Relaxed structures: Fm-3m YB12(111) on Fd-3m HfMo2(111)

1 cell of YB12(111) on 1 of HfMo2(111), with [1-10] along [10-1]; the film is strained by +0.6% and +0.6% in the plane and +0.0% along its normal. The learned potential PET-MAD placed the film on the substrate, for up to three pairs of terminations. DFT then relaxed up to 6 Å on each side of the interface, with the rest of the substrate held and the rest of the film rigid, and the same atoms of each slab alone.

The interface (36 B, 6 Hf, 12 Mo and 3 Y atoms), relaxed in r2SCAN+rVV10:
57
Lattice="5.3282 0 0 -2.6641 4.6144 0 0 0 38.4" pbc="T T F"
Mo 1.289 0.737 7.349
Mo 4.044 0.738 7.349
Mo 2.661 3.127 7.358
Hf 0 3.077 8.824
Mo 2.664 1.537 9.405
Hf 5.326 0 9.942
Mo -1.331 2.306 11.543
Mo 1.331 2.306 11.543
Mo -0.002 4.61 11.541
Hf 0 0 13.16
Mo 0.003 3.074 13.69
Hf 2.665 1.537 14.275
Mo 0.003 1.521 15.865
Mo -1.337 3.849 15.859
Mo 1.349 3.852 15.865
Hf 2.669 1.537 17.8
Mo -2.659 4.613 18.186
Hf 0.003 3.076 18.29
B 1.754 0.029 19.79
B 3.578 0.027 19.803
B 0.9 1.502 19.801
B 4.432 1.506 19.803
B 1.815 3.087 19.801
B 3.518 3.085 19.79
B 1.772 1.014 21.328
B 3.571 1.016 21.333
B 2.675 2.576 21.329
Y 0.005 3.076 21.909
B 0.905 0.518 22.715
B 4.438 0.515 22.716
B 2.672 3.575 22.716
B -0.892 1.551 24.171
B 0.906 1.556 24.17
B -1.754 3.053 24.169
B 1.777 3.052 24.171
B -0.858 4.612 24.166
B 0.875 4.607 24.169
B 0.009 1.034 25.632
B -1.756 4.094 25.63
B 1.775 4.092 25.63
Y 2.673 1.534 26.33
B 0.009 2.04 27.017
B -0.886 3.593 27.015
B 0.905 3.592 27.013
B 1.767 0.014 28.472
B 3.574 0.014 28.471
B 0.903 1.511 28.472
B 4.438 1.51 28.471
B 1.809 3.071 28.462
B 3.536 3.071 28.464
B -0.861 2.573 29.922
B 0.879 2.58 29.922
B 0.006 4.082 29.928
Y 0.004 0 30.613
B 2.673 0.62 31.125
B 1.876 2.003 31.118
B 3.473 2 31.121

The strained slab of Fm-3m YB12(111) alone (36 B and 3 Y atoms), relaxed in r2SCAN+rVV10:
39
Lattice="5.3282 0 0 -2.6641 4.6144 0 0 0 25.6" pbc="T T F"
B 1.371 0.148 7.05
B 3.171 3.311 7.061
B 0.428 1.736 7.223
B 1.572 2.897 7.277
B 2.976 0.286 7.391
B 4.076 1.801 7.393
B 1.714 1.069 8.635
B 2.778 2.549 8.664
B 3.527 0.954 8.803
Y -0.056 3.094 9.451
B 4.431 0.46 10.142
B 0.881 0.554 10.089
B 2.732 3.575 10.099
B 1.801 0.003 11.562
B -0.897 1.556 11.567
B 0.901 1.561 11.566
B -1.759 3.058 11.564
B 1.772 3.058 11.567
B 0.87 4.612 11.565
B 0.003 1.04 13.028
B -1.761 4.099 13.026
B 1.77 4.097 13.026
Y 2.668 1.54 13.726
B 0.003 2.045 14.412
B -0.891 3.598 14.411
B 0.899 3.598 14.408
B 1.762 0.02 15.868
B 3.569 0.019 15.867
B 0.898 1.516 15.868
B 4.433 1.516 15.867
B 1.804 3.076 15.857
B 3.531 3.076 15.86
B -0.866 2.579 17.318
B 0.874 2.586 17.318
B 0.001 4.088 17.324
Y -0.001 0.005 18.009
B 2.668 0.625 18.521
B 1.871 2.008 18.514
B 3.468 2.005 18.517

The interface (36 B, 6 Hf, 12 Mo and 3 Y atoms), relaxed in r2SCAN+rVV10:
57
Lattice="5.3282 0 0 -2.6641 4.6144 0 0 0 38.4" pbc="T T F"
Hf 2.669 1.548 7.098
Mo 0.009 0.002 7.513
Hf 0.009 3.083 8.03
Mo 1.337 0.77 9.63
Mo 4.001 0.77 9.634
Mo 2.668 3.074 9.632
Hf 0.003 3.079 11.259
Mo 2.664 1.537 11.782
Hf 0 0 12.325
Mo 1.315 2.301 13.935
Mo -0.006 4.583 13.937
Mo -1.323 2.305 13.969
Hf 2.64 4.584 15.657
Mo -0.038 3.023 16.296
Hf 2.612 1.479 16.363
Mo 1.234 3.736 18.389
Mo 1.216 0.648 18.502
Mo 3.944 2.229 18.639
B 2.995 0.647 20.026
B 4.836 0.64 20.017
B 0.413 2.194 20.027
B 2.107 2.181 20.027
B -0.501 3.786 20.031
B 3.02 3.781 20.02
B 1.254 2.695 21.567
B 0.349 4.271 21.568
B 2.155 4.266 21.564
Y 3.92 2.202 22.193
B 0.355 0.145 22.956
B 2.151 0.146 22.96
B 1.249 1.702 22.956
B 3.053 0.664 24.41
B 4.784 0.66 24.412
B 0.351 2.22 24.412
B 2.151 2.22 24.408
B -0.51 3.722 24.413
B 3.021 3.719 24.41
B 0.354 1.182 25.874
B 2.15 1.184 25.872
B -1.411 4.241 25.872
Y 1.253 3.74 26.572
B -0.517 1.685 27.258
B 3.019 1.687 27.256
B -1.414 3.237 27.254
B 3.018 0.641 28.706
B 4.82 0.642 28.712
B 0.388 2.195 28.713
B 2.116 2.195 28.714
B -0.51 3.759 28.703
B 3.02 3.76 28.713
B 3.915 1.199 30.163
B -0.55 2.709 30.164
B 3.041 2.704 30.169
Y 1.247 0.661 30.855
B 3.914 0.051 31.363
B 0.449 3.284 31.359
B 2.045 3.282 31.367
